Relaxed crystal structures

Li2Ge4O9 (Pca21), relaxed in r2SCAN:
{"group": "Pca2_1", "cell": {"a": 15.888, "b": 4.635, "c": 9.322}, "sites": [["Li", "4a", 0.0193, 0.0916, 0], ["Li", "4a", 0.2341, 0.9424, 0.1917], ["Ge", "4a", 0.0942, 0.4755, 0.6706], ["Ge", "4a", 0.0985, 0.4987, 0.2508], ["Ge", "4a", 0.1562, 0.9821, 0.4608], ["Ge", "4a", 0.204, 0.4873, 0.9595], ["O", "4a", 0.0043, 0.3425, 0.184], ["O", "4a", 0.0693, 0.7543, 0.3785], ["O", "4a", 0.0711, 0.1988, 0.5487], ["O", "4a", 0.1253, 0.3432, 0.8424], ["O", "4a", 0.1453, 0.6671, 0.0975], ["O", "4a", 0.1611, 0.2065, 0.2957], ["O", "4a", 0.1649, 0.7437, 0.6219], ["O", "4a", 0.2367, 0.7442, 0.3697], ["O", "4a", 0.2419, 0.2071, 0.5427]]}

Al4As2O9 (P-3c1), relaxed in r2SCAN:
{"group": "P-3c1", "cell": {"a": 4.754, "c": 17.795}, "sites": [["As", "4d", "1/3", "2/3", 0.0833], ["Al", "4c", 0, 0, 0.3211], ["Al", "4d", "1/3", "2/3", 0.3028], ["O", "6f", 0.3096, 0, 0.25], ["O", "12g", 0.3434, 0.3368, 0.1304]]}

Ga4Sb2O9 (P-3c1), relaxed in r2SCAN:
{"group": "P-3c1", "cell": {"a": 4.998, "c": 18.94}, "sites": [["Sb", "4d", "1/3", "2/3", 0.0826], ["Ga", "4c", 0, 0, 0.3204], ["Ga", "4d", "1/3", "2/3", 0.2999], ["O", "6f", 0.3099, 0, 0.25], ["O", "12g", 0.3462, 0.3277, 0.1326]]}
